Relaxed surfaces of NaCdTl2P3O12 (C2/c)

Miller indices refer to the conventional cell with roughly a = 12.7 Å, b = 13.1 Å, c = 6.7 Å, beta = 115.3°. A slab's termination, or an adsorbate's site, needn't be the most stable one. Unless it was free, the lattice is the bulk crystal's, which may come from another functional.

A (100) slab (4 Cd, 4 Na, 48 O, 12 P and 8 Tl atoms), relaxed in r2SCAN+rVV10:
76
Lattice="6.6431 0 0 0 13.2628 0 0 0 28.0018" pbc="T T F"
O 1.899 6.386 7.398
O 5.221 6.876 7.398
O 0.621 4.232 7.742
O 3.123 4.219 7.731
O 3.943 9.031 7.742
O 6.445 9.044 7.731
Tl 5.171 4.832 8
Tl 1.849 8.431 8
P 1.872 5.062 8.184
P 5.193 8.201 8.184
O 1.881 5.296 9.702
O 5.202 7.967 9.702
O 5.516 4.855 10.109
O 2.194 8.408 10.109
O 3.747 3.091 10.739
O 0.426 10.172 10.739
Cd 1.683 3.626 11.23
P 4.92 3.917 11.196
P 1.599 9.346 11.196
Cd 5.005 9.637 11.23
Na 3.058 6.63 11.397
Na 6.38 6.632 11.397
O 6.132 3.01 11.603
O 2.811 10.253 11.603
O 4.544 4.967 12.282
O 1.222 8.296 12.282
O 1.439 5.326 12.707
O 4.761 7.936 12.707
O 1.736 2.138 13.016
O 5.058 11.125 13.016
O 3.412 0.21 13.209
O 0.09 13.053 13.209
Tl 6.214 1.856 13.526
Tl 2.893 11.406 13.526
O 4.086 2.514 13.712
O 0.764 10.749 13.712
P 2.895 1.516 13.834
P 6.217 11.747 13.834
P 1.031 5.116 14.168
P 4.353 8.147 14.168
O 6.484 4.117 14.29
O 3.162 9.145 14.29
Tl 4.355 4.775 14.476
Tl 1.034 8.488 14.476
O 0.514 6.422 14.793
O 3.836 6.841 14.793
O 2.19 4.493 14.985
O 5.512 8.77 14.985
O 2.487 1.305 15.295
O 5.809 11.958 15.295
O 6.026 1.665 15.72
O 2.704 11.598 15.72
O 4.437 3.621 16.399
O 1.116 9.641 16.399
Na 0.868 0.001 16.605
Na 4.19 -0.001 16.605
P 5.649 2.714 16.806
Cd 2.243 3.005 16.772
Cd 5.565 10.257 16.772
P 2.328 10.548 16.806
O 0.179 3.54 17.263
O 3.501 9.723 17.263
O 5.054 1.777 17.893
O 1.732 11.486 17.893
O 2.046 1.336 18.3
O 5.367 11.927 18.3
P 2.055 1.57 19.818
P 5.376 11.693 19.818
Tl 5.399 1.799 20.002
Tl 2.077 11.463 20.002
O 0.803 2.413 20.271
O 3.305 2.399 20.26
O 4.125 10.85 20.271
O 6.627 10.863 20.26
O 2.027 0.245 20.604
O 5.349 13.018 20.604

A (110) slab (6 Cd, 6 Na, 72 O, 18 P and 12 Tl atoms), relaxed in r2SCAN+rVV10 with the first 44 atoms held:
114
Lattice="6.6431 0 0 2.7167 8.7039 0 0 0 40.5285" pbc="T T F"
Tl 3.724 2.954 15.366
O 5.854 3.549 15.645
O 1.566 2.843 15.938
O 7.794 5.861 16
O 3.506 5.155 16.293
Tl 5.635 5.75 16.572
P 2.3 5.805 17.042
O 2.798 7.215 17.406
O 3.82 2.603 17.583
O 6.12 7.526 17.67
O 6.145 2.012 18.278
Cd 1.661 2.714 18.276
O 5.522 4.43 18.333
O 1.898 5 18.278
P 4.982 3.001 18.52
O 1.756 0.427 18.78
P 5.621 8.112 19.003
Tl 8.957 8.584 18.981
O 4.111 0.252 19.524
O 4.443 3.046 19.961
O 5.22 7.022 19.996
Na 3.322 5.052 20.264
Na 6.643 5.052 20.264
O 1.423 3.083 20.532
O 8.843 7.059 20.568
O 6.458 1.149 21.004
Tl 4.329 1.521 21.547
P 1.022 1.993 21.526
O 2.171 0.974 21.748
P 8.304 7.104 22.008
O 7.765 5.675 22.195
O 7.141 8.093 22.25
O 4.745 5.105 22.251
Cd 4.982 7.391 22.253
O 7.167 2.579 22.859
O 2.823 7.502 22.945
O 3.845 2.89 23.123
P 4.343 4.3 23.487
Tl 7.651 4.355 23.956
O 3.137 4.95 24.236
O 5.492 4.244 24.528
O 5.077 7.262 24.591
O 7.433 6.556 24.883
Tl 2.919 7.151 25.163
O 6.18 3.948 7.468
O 3.69 4.215 7.455
Tl 1.565 4.373 8.039
P 4.945 4.381 8.368
O 5.252 5.851 8.717
O 6.537 1.188 9.019
O 2.159 6.154 9.073
O 2.271 0.58 9.643
O 1.712 2.95 9.635
O 4.81 3.52 9.627
Cd 4.475 1.286 9.768
P 1.07 1.556 9.882
O 7.158 7.707 10.218
P 8.323 6.707 10.427
Tl 4.995 7.171 10.365
O 2.875 7.563 10.948
O 0.678 1.695 11.387
O 7.945 5.596 11.403
Na 2.454 3.496 11.83
Na 5.859 3.534 11.756
O 4.173 1.677 11.989
O 4.936 5.662 11.969
O 5.269 8.442 12.425
Tl 0.418 0.129 12.938
P 3.75 0.574 12.965
O 7.622 8.27 13.189
P 4.377 5.695 13.401
O 3.844 4.258 13.579
O 3.216 6.684 13.644
O 7.459 3.7 13.663
Cd 7.693 5.992 13.657
O 3.239 1.164 14.292
O 5.534 6.083 14.353
O 6.563 1.487 14.528
P 7.058 2.895 14.901
P 6.228 7.21 25.628
O 6.723 8.618 26
O 0.687 0.237 26.236
O 7.752 4.022 26.176
O 3.427 3.421 26.885
Cd 5.593 4.113 26.872
O 2.8 5.847 26.949
O 5.828 6.405 26.866
P 2.266 4.41 27.128
O 5.665 1.835 27.339
P 6.82 0.827 27.563
Tl 3.508 1.272 27.591
O 1.374 1.662 28.104
O 9.113 8.427 28.539
O 1.707 4.443 28.559
Na 4.189 6.609 28.698
Na 7.427 6.571 28.772
O 5.342 4.509 29.125
O 5.965 8.41 29.141
O 3.768 2.541 29.581
P 4.964 3.398 30.102
Tl 1.648 2.934 30.163
O 6.129 2.398 30.31
P 5.573 8.548 30.647
Cd 6.095 0.115 30.76
O 1.655 0.821 30.885
O 8.476 6.585 30.901
O 4.931 7.155 30.893
O 4.032 0.213 31.51
O 4.484 3.951 31.456
O 1.391 4.254 31.812
P 8.342 5.724 32.161
Tl 5.079 5.732 32.489
O 2.954 5.889 33.074
O 7.106 6.157 33.06
